Relaxed structures: amorphous Zn65W20Ga15 oxide

A learned potential made each cell by melting and quenching, and DFT then relaxed it at 0 K.

A cell of the glass, with its volume free (Ga6O59W8Zn26), relaxed in r2SCAN+rVV10:
99
Lattice="10.9632 0 0 0 10.9632 0 0 0 10.9632" pbc="T T T"
W 6.493 2.953 0.028
Zn 4.11 5.849 0.094
O 9.348 9.261 0.183
O 1.392 7.68 0.416
Zn 0.246 5.957 0.479
Zn 7.942 5.624 0.55
O 9.236 1.069 0.729
O 7.197 7.409 0.822
Zn 10.67 10.802 0.886
O 5.516 1.465 1.02
O 2.654 5.025 1.225
O 1.223 1.716 1.45
Zn 9.337 2.632 1.723
O 7.382 2.965 1.651
Zn 1.152 3.664 1.668
Zn 8.892 8.377 1.77
O 10.288 4.26 1.958
O 10.434 7.008 2.049
O 4.693 6.306 2.128
W 1.227 8.165 2.207
O 2.852 8.895 2.36
O 0.237 9.648 2.422
Zn 2.502 1.13 2.542
O 7.754 5.479 2.563
Zn 6.479 7.091 2.648
Ga 5.612 0.949 2.821
O 4.677 3.608 2.9
W 3.609 5.007 2.951
Ga 9.564 5.585 3.026
O 6.037 10.057 3.026
Zn 6.778 3.897 3.239
Zn 4.222 9.571 3.426
O 3.889 0.599 3.501
O 1.967 4.298 3.528
O 8.17 8.122 3.465
O 1.542 7.029 3.613
O 8.928 2.938 3.916
O 8.348 0.147 3.974
O 6.409 1.997 4.117
Ga 7.305 9.533 4.356
O 3.951 5.789 4.61
O 5.828 7.643 4.577
O 9.968 5.819 4.762
W 8.316 1.646 4.945
Zn 0.763 5.055 4.912
O 6.287 4.574 5.035
Zn 2.758 7.278 5.099
Zn 9.143 7.512 5.291
O 3.444 9.07 5.316
O 0.498 3.186 5.519
Zn 5.51 2.769 5.727
W 5.986 6.225 5.722
O 5.903 10.583 5.73
O 8.223 9.126 5.911
O 0.071 8.075 6.024
O 9.701 1.381 6.079
O 1.861 6.133 6.421
O 7.551 6.535 6.418
O 7.256 2.126 6.453
W 4.499 9.928 6.569
O 4.018 3.17 6.725
W 0.148 2.467 7.1
Zn 3.193 4.828 7.14
O 4.803 6.187 7.093
O 3.696 0.243 7.493
O 0.816 0.853 7.517
W 0.65 7.33 7.511
O 5.148 8.784 7.737
Zn 7.892 9.391 7.701
O 1.412 3.51 7.941
O 10.7 5.913 8.039
Zn 3.505 2.036 8.114
Zn 8.034 1.759 8.19
O 9.663 2.998 8.164
O 2.174 8.116 8.351
Zn 3.941 7.2 8.566
O 10.535 8.537 8.58
Zn 10.612 10.607 8.596
O 8.699 10.94 8.625
O 7.657 7.995 8.998
O 3.142 5.392 9.141
Zn 9.783 4.537 9.398
O 6.579 1.884 9.519
Ga 2.078 4.025 9.679
Ga 9.293 7.945 9.846
O 2.998 2.434 9.877
Zn 2.08 9.138 10.116
O 0.704 10.622 10.182
O 4.693 7.501 10.276
Ga 6.362 8.223 10.34
O 7.92 4.037 10.359
O 9.523 6.231 10.448
O 0.507 4.25 10.546
O 6.473 10.04 10.474
Zn 2.004 1.019 10.643
Zn 8.164 10.882 10.61
O 5.244 4.185 10.929
O 3.18 10.462 10.946
Zn 4.922 10.894 10.907

A cell of the glass, with its volume free (Ga6O59W8Zn26), relaxed in r2SCAN+rVV10:
99
Lattice="10.7479 0 0 0 10.7479 0 0 0 10.7479" pbc="T T T"
O 9.8 1.769 0.167
O 0.357 4.177 0.203
O 8.525 4.333 0.151
Zn 9.898 10.659 0.294
Zn 4.442 10.262 0.642
O 3.278 3.724 0.728
O 2.014 6.399 0.738
O 8.612 9.263 0.714
O 9.877 6.614 0.907
O 4.547 6.908 1.001
O 7.179 6.748 1.092
O 1.979 1.093 1.198
W 4.89 2.937 1.274
O 6.081 9.395 1.441
Zn 9.837 3.183 1.478
O 3.071 9.171 1.488
Zn 1.656 4.524 1.556
O 4.921 1.179 1.692
Zn 7.645 5.094 1.792
W 3.071 7.418 1.823
Zn 9.909 8.187 2.049
O 10.728 10.143 2.145
O 6.169 3.807 2.208
Ga 6.835 7.975 2.403
W 1.19 0.619 2.711
O 7.997 0.826 2.727
Zn 6.244 0.094 2.842
O 1.066 7.725 2.77
O 8.857 4.103 2.956
O 0.436 2.292 3.132
O 3.885 3.069 3.198
Zn 7.83 2.538 3.395
O 1.321 5.022 3.37
O 8.427 8.557 3.4
O 3.333 6.768 3.519
O 2.493 0.073 3.761
O 6.323 6.907 3.801
Zn 8.913 10.426 3.966
W 1.054 6.577 4.237
O 10.045 6.52 4.433
O 5.421 10.321 4.464
O 10.719 0.305 4.647
O 6.46 2.43 4.808
W 4.718 2.912 4.767
Zn 8.921 4.755 4.77
Zn 4.829 6.412 4.782
Ga 0.063 2.141 5.039
Zn 7.852 7.379 4.998
O 1.875 8.241 5.205
Zn 3.62 10.325 5.33
O 9.048 2.713 5.374
O 4.603 4.477 5.609
O 3.848 1.704 5.679
O 8.134 0.155 5.799
Zn 0.853 9.827 5.864
O 7.985 5.745 5.993
O 1.469 5.929 6.028
Ga 6.274 10.171 6.099
O 1.125 2.96 6.217
O 7.123 8.484 6.473
O 4.257 6.761 6.567
Ga 2.55 7.333 6.689
W 7.981 1.934 6.847
O 2.259 10.713 6.844
O 4.72 9.469 6.92
O 10.507 8.82 7.082
Zn 8.738 9.343 7.057
Zn 2.426 1.88 7.24
Zn 0.883 4.571 7.335
O 6.442 0.947 7.377
O 7.265 3.439 7.42
Zn 5.626 7.736 7.608
Zn 4.371 4.761 7.691
Zn 7.491 5.387 7.766
O 9.272 1.673 8.023
O 3.988 2.801 8.175
Zn 3.389 9.841 8.218
O 2.342 8.111 8.381
O 2.52 5.007 8.456
O 10.124 4.331 8.588
O 5.736 5.856 8.578
Ga 0.451 8.55 8.738
Zn 5.252 1.516 8.921
O 8.355 9.709 8.899
O 1.38 2.098 9.052
O 8.351 6.416 9.219
O 0.222 6.78 9.234
Ga 10.406 2.688 9.441
Zn 2.747 3.414 9.601
Zn 2.114 6.441 9.582
O 5.973 8.438 9.572
O 3.787 0.203 9.722
O 0.56 9.86 9.973
Zn 1.868 0.503 10.053
O 6.527 0.445 10.222
W 9.655 5.623 10.177
Zn 6.042 6.525 10.332
W 7.23 9.578 10.268
O 5.603 2.93 10.423

A cell of the glass, with its volume free (Ga6O59W8Zn26), relaxed in r2SCAN+rVV10:
99
Lattice="11.1874 0 0 0 11.1874 0 0 0 11.1874" pbc="T T T"
Zn 1.035 2.194 0.158
W 4.116 3.207 0.344
O 9.199 6.956 0.373
O 10.653 3.158 0.53
Zn 7.984 10.678 0.527
Zn 6.829 4.864 0.585
Zn 1.903 10.122 0.796
O 0.361 8.461 0.87
O 4.611 8.527 0.987
O 0.629 0.463 1.086
O 2.561 2.963 1.31
O 4.941 4.22 1.636
O 2.338 6.093 1.721
O 9.46 10.633 1.79
O 7.059 9.51 1.912
Zn 9.577 3.612 2.018
O 7.958 4.693 2.119
Zn 8.991 6.398 2.305
W 5.634 8.407 2.48
O 2.167 9.374 2.481
Ga 2.746 7.66 2.599
W 10.909 0.604 2.676
O 6.89 7.097 2.851
Zn 0.286 8.699 2.931
O 9.631 1.861 3.004
Ga 8.583 9.573 3.046
Zn 3.983 5.145 3.14
O 6.844 1.619 3.177
O 10.341 5.048 3.241
Zn 1.025 5.365 3.218
O 4.369 7.042 3.269
O 9.598 8.013 3.272
Zn 2.383 2.712 3.358
O 1.026 1.459 3.54
O 4.134 1.876 3.526
Zn 7.059 5.357 3.768
O 5.043 9.421 3.811
O 10.91 10.374 3.844
O 1.337 7.317 3.926
O 2.465 4.437 4.033
W 5.668 2.388 4.213
O 5.579 4.232 4.255
O 7.917 10.463 4.479
Zn 8.481 1.169 4.644
Zn 9.456 4.235 4.896
Zn 9.639 7.25 5.135
O 8.313 5.864 5.198
O 7.944 2.953 5.253
Ga 1.592 7.729 5.709
Zn 4.624 8.676 5.672
O 5.578 1.779 5.947
Zn 10.85 10.461 5.87
O 6.457 8.192 6.027
O 9.79 0.745 6.052
Ga 7.663 9.587 6.09
O 10.762 3.682 6.203
O 0.089 6.686 6.349
O 3.287 7.409 6.314
O 9.347 8.841 6.281
O 0.941 9.257 6.498
O 4.33 10.46 6.492
Zn 6.974 6.493 6.562
Zn 6.865 3.233 6.803
Zn 9.913 2.24 7.114
Ga 0.298 5.016 7.208
O 6.937 10.886 7.19
W 5.248 0.37 7.519
Zn 10.716 8.301 7.536
O 6.764 4.925 7.589
O 2.052 4.834 7.737
O 3.836 1.655 8.031
Zn 3.026 6.526 7.997
O 6.495 2.03 8.408
Zn 2.657 3.198 8.465
Zn 8.402 5.211 8.524
O 8.013 7.187 8.519
O 10.291 5.169 8.623
O 9.082 2.415 8.817
O 5.39 8.218 8.995
O 4.988 10.866 9.148
O 10.652 8.276 9.369
Ga 3.273 0.686 9.683
O 1.813 1.892 9.657
O 2.858 7.209 9.713
W 7.529 2.521 9.829
W 6.922 7.84 9.795
Zn 10.354 4.159 10.21
O 3.426 4.261 10.238
Zn 3.871 8.781 10.157
O 8.246 4.254 10.318
O 2.657 10.255 10.307
O 7.649 9.35 10.388
O 6.002 3.345 10.717
O 0.504 5.818 10.822
W 10.793 7.363 10.88
O 7.764 1.227 10.997
Zn 2.53 5.926 11.036
O 6.505 6.621 11.028
O 4.291 1.454 11.12

A cell of the glass, with its volume free (Ga6O59W8Zn26), relaxed in r2SCAN+rVV10:
99
Lattice="11.0478 0 0 0 11.0478 0 0 0 11.0478" pbc="T T T"
O 8.142 0.629 0.088
O 5.047 7.389 0.076
O 1.617 8.012 0.088
O 10.523 9.844 0.114
Zn 8.765 5.829 0.43
O 10.605 1.492 0.469
Zn 2.573 9.59 0.636
O 4.272 2.229 0.75
Ga 10.963 8.15 0.872
W 9.549 0.031 1.018
O 1.814 3.736 0.958
Zn 2.76 6.872 1.154
O 2.132 0.322 1.338
O 7.406 7.038 1.355
Zn 0.889 2.268 1.63
O 8.422 9.493 1.635
O 5.461 10.473 1.594
O 3.979 5.564 1.707
O 8.966 4.468 1.787
Ga 5.669 6.309 1.866
Zn 5.493 1.249 2.131
Zn 3.363 3.7 2.161
O 7.15 2.246 2.314
O 2.959 8.517 2.356
O 0.027 8.275 2.656
O 9.753 0.384 2.776
W 7.733 3.819 2.904
Zn 4.604 9.357 2.902
O 6.296 4.884 2.96
W 7.488 8.632 3.003
O 5.764 7.765 3.092
Zn 2.744 0.631 3.194
O 4.153 1.893 3.35
O 1.167 1.927 3.46
Ga 1.536 8.526 3.59
Zn 0.085 0.358 4.032
O 8.552 7.737 3.987
O 6.924 9.982 4.038
O 2.856 4.068 4.065
O 1.668 10.286 4.269
O 8.293 3.728 4.581
O 4.394 10.155 4.688
Zn 4.461 3.026 4.82
Zn 2.098 5.589 4.892
Ga 1.556 2.927 5
O 1.859 7.478 5.086
O 6.176 1.437 5.25
O 0.379 1.368 5.728
O 0.689 4.394 5.691
W 5.773 10.835 5.774
Zn 2.734 10.011 5.898
O 8.707 1.524 5.977
Zn 7.198 2.993 6.052
O 5.477 3.995 6.116
O 2.798 2.46 6.407
O 3.405 5.717 6.544
Zn 5.388 5.912 6.536
O 7.082 9.977 6.62
O 7.156 6.632 6.743
O 10.183 10.231 6.758
W 10.074 0.979 6.889
Ga 2.549 7.302 6.922
O 3.705 8.684 7.05
O 4.719 0.152 7.178
Zn 3.788 3.874 7.308
Zn 0.195 4.32 7.471
O 9.54 5.31 7.596
O 1.805 10.543 7.613
Zn 0.348 9.117 7.715
Zn 2.003 1.407 7.826
O 7.443 2.83 7.98
W 8.435 6.61 7.983
O 1.087 7.421 8.028
O 10.784 2.22 8.083
O 9.262 8.21 8.084
Zn 7.998 9.741 8.264
O 5.156 6.524 8.474
Zn 3.621 9.976 8.456
O 8.838 0.529 8.562
O 4.114 4.036 9.187
O 0.624 4.495 9.32
W 7.869 1.874 9.408
O 7.787 6.352 9.647
O 2.022 1.937 9.678
Zn 0.797 6.467 9.726
O 6.794 9.441 9.683
O 6.147 1.456 9.899
Zn 10.904 2.797 10.02
W 4.668 5.932 10.038
O 2.848 6.002 10.15
O 8.835 3.102 10.245
Zn 2.325 3.917 10.158
O 3.74 10.525 10.269
Zn 5.277 3.08 10.439
Zn 7.036 8.007 10.791
Zn 5.739 10.586 10.763
O 5.913 4.848 10.901
O 10.29 6.789 10.918
Ga 3.041 1.121 10.966

A cell of the glass, with its volume free (Ga6O59W8Zn26), relaxed in r2SCAN+rVV10:
99
Lattice="10.6924 0 0 0 10.6924 0 0 0 10.6924" pbc="T T T"
Zn 1.441 0.506 0
Zn 0.693 4.035 0.224
O 2.849 1.688 0.264
O 10.65 5.867 0.389
O 7.37 7.362 0.598
O 10.431 10.428 0.575
Zn 8.921 0.904 0.679
W 6.638 3.487 0.937
O 2.126 7.47 0.891
O 2.465 4.296 1.144
Ga 5.828 6.408 1.088
O 10.516 2.565 1.344
O 4.819 8.998 1.265
Zn 5.829 10.682 1.573
O 5.16 2.785 1.681
O 2.177 10.047 1.669
O 7.952 2.419 1.764
O 7.808 10.289 1.773
W 3.198 8.571 1.861
Zn 3.139 2.529 1.962
O 4.256 6.631 2.049
Ga 8.039 8.459 2.036
O 6.743 5.02 2.056
Zn 10.638 6.465 2.26
Zn 0.226 9.739 2.286
O 9.822 8.156 2.355
Ga 2.838 5.518 2.517
O 9.405 4.853 2.825
W 9.754 3.13 2.903
O 5.81 0.524 3.407
O 7.064 7.611 3.371
O 1.339 6.113 3.513
Zn 7.688 0.663 3.591
O 3.049 1.594 3.589
O 3.064 8.393 3.644
Zn 7.256 5.727 3.845
O 0.554 3.077 3.925
O 3.244 4.459 3.975
O 0.18 10.588 4.03
O 8.745 2.2 4.138
Ga 4.682 1.499 4.392
O 5.432 5.881 4.643
O 8.408 9.882 4.578
Zn 1.527 1.233 4.667
Zn 4.449 7.567 4.701
Zn 1.355 4.502 4.971
Zn 7.038 8.62 5.009
O 5.233 3.157 5.135
O 7.919 4.514 5.158
Zn 1.57 7.114 5.3
W 10.066 9.522 5.423
W 4.357 4.683 5.56
O 9.545 7.792 5.614
O 5.202 9.09 5.597
O 3.314 6.486 5.928
O 1.155 8.913 5.851
O 4.326 0.831 6.085
O 7.192 1.603 6.157
W 8.195 3.037 6.162
O 2.737 3.919 6.426
O 0.539 5.652 6.397
O 1.629 1.217 6.534
O 9.888 2.676 6.601
O 7.212 7.822 6.77
O 9.732 10.377 6.924
W 4.609 10.019 7.135
O 5.089 5.078 7.238
Zn 3.094 2.126 7.32
Zn 10.017 6.853 7.308
O 3.442 8.668 7.603
Zn 0.105 1.31 7.71
Zn 1.591 9.345 7.729
Zn 1.392 4.632 7.829
O 7.785 3.762 7.856
Zn 3.9 6.696 7.893
O 6.207 9.913 7.957
O 3.786 0.375 8.457
W 7.21 7.927 8.517
Zn 5.886 4.04 8.627
O 0.337 7.96 8.641
O 8.487 6.609 8.703
O 4.052 3.024 8.852
O 0.897 10.684 8.91
O 2.563 5.745 9.018
O 5.589 7.364 9.014
O 0.176 3.595 9.071
Ga 9.006 3.286 9.246
Zn 7.197 0.441 9.271
O 8.174 9.296 9.342
O 8.846 1.444 9.445
Zn 10.108 9.508 9.52
Ga 4.335 1.472 9.893
O 6.41 2.705 9.991
Zn 1.234 6.874 9.952
Zn 3.562 4.489 10.151
O 5.676 0.371 10.441
O 8.284 4.278 10.625
O 5.47 4.99 10.561
Zn 8.787 6.121 10.65

A cell of the glass, with its volume free (Ga6O59W8Zn26), relaxed in r2SCAN+rVV10:
99
Lattice="10.7964 0 0 0 10.7964 0 0 0 10.7964" pbc="T T T"
O 10.18 4.4 0.029
Zn 5.331 1.789 0.052
Ga 8.861 0.869 0.32
Zn 2.963 10.564 0.316
Zn 4.857 7.65 0.411
Zn 7.952 8.634 0.404
O 1.622 9.231 0.488
O 7.774 4.702 0.642
Zn 1.776 7.334 0.577
O 7.207 1.516 0.843
O 10.311 1.947 0.77
O 9.053 10.024 1.111
O 8.815 7.076 1.247
O 4.763 3.405 1.273
Zn 0.091 9.854 1.29
O 4.235 0.763 1.39
W 6.065 4.73 1.377
W 9.693 5.541 1.382
O 0.573 6.201 1.698
O 1.426 3.155 1.915
O 4.428 8.615 2.011
O 3.235 6.381 2.085
Zn 3.351 2.301 2.178
Zn 1.972 4.96 2.344
O 0.975 0.345 2.472
O 5.901 6.036 2.496
O 7.062 8.778 2.533
Ga 0.036 1.926 2.621
Ga 7.355 1.844 2.706
Zn 5.03 10.362 2.712
O 6.783 3.591 2.937
O 9.466 4.706 2.919
O 9.09 1.674 3.313
W 3.51 7.682 3.383
O 6.221 0.741 3.702
O 1.753 7.901 3.685
Zn 1.868 10.355 3.838
O 9.642 8.63 3.909
W 7.896 8.284 3.994
O 3.24 2.451 4.084
Zn 7.829 4.668 4.119
O 3.68 9.64 4.097
O 2.12 5.007 4.313
O 0.57 2.373 4.436
O 7.725 6.579 4.462
O 4.357 7.005 4.785
Zn 0.375 8.069 5.075
Zn 9.493 2.052 5.223
W 1.897 3.453 5.151
O 7.123 9.258 5.351
Ga 6.444 0.223 5.488
Zn 4.584 2.27 5.462
O 8.808 3.913 5.595
O 1.306 9.727 5.551
O 7.826 1.257 6.103
Zn 3.36 9.869 6.094
O 4.808 0.479 6.301
O 5.741 3.472 6.307
Zn 9.995 5.137 6.421
O 0.762 4.015 6.475
O 10.54 7.011 6.52
O 2.939 2.868 6.581
Zn 4.666 6.881 6.763
O 10.342 1.189 6.912
Zn 7.536 3.418 6.927
O 9.381 9.78 7.023
Ga 0.519 10.276 7.124
Zn 7.909 8.562 7.327
O 3.88 8.556 7.357
Zn 1.222 2.174 7.572
O 6.405 7.499 7.553
O 2.093 0.421 7.658
W 8.62 0.607 7.863
O 4.175 5.377 7.921
Ga 5.21 3.869 8.052
O 7.064 10.454 8.1
O 0.822 8.738 8.223
Zn 3.915 0.885 8.257
O 9.524 5.571 8.3
O 8.34 2.368 8.438
W 10.412 7.238 8.504
O 6.918 4.579 8.584
Zn 5.492 9.104 8.638
Zn 2.688 8.805 8.911
O 0.284 2.934 9.024
O 4.831 2.371 9.077
Zn 6.573 6.39 9.151
O 9.004 8.092 9.185
Zn 8.681 4.124 9.44
O 9.433 0.284 9.453
O 4.111 10.198 9.537
Zn 3.423 5.524 9.657
O 0.608 6.668 9.832
O 3.273 7.372 10.126
O 6.42 8.126 10.212
O 2.097 1.539 10.512
O 2.221 4.325 10.529
W 1.041 2.954 10.634
O 5.313 5.595 10.685
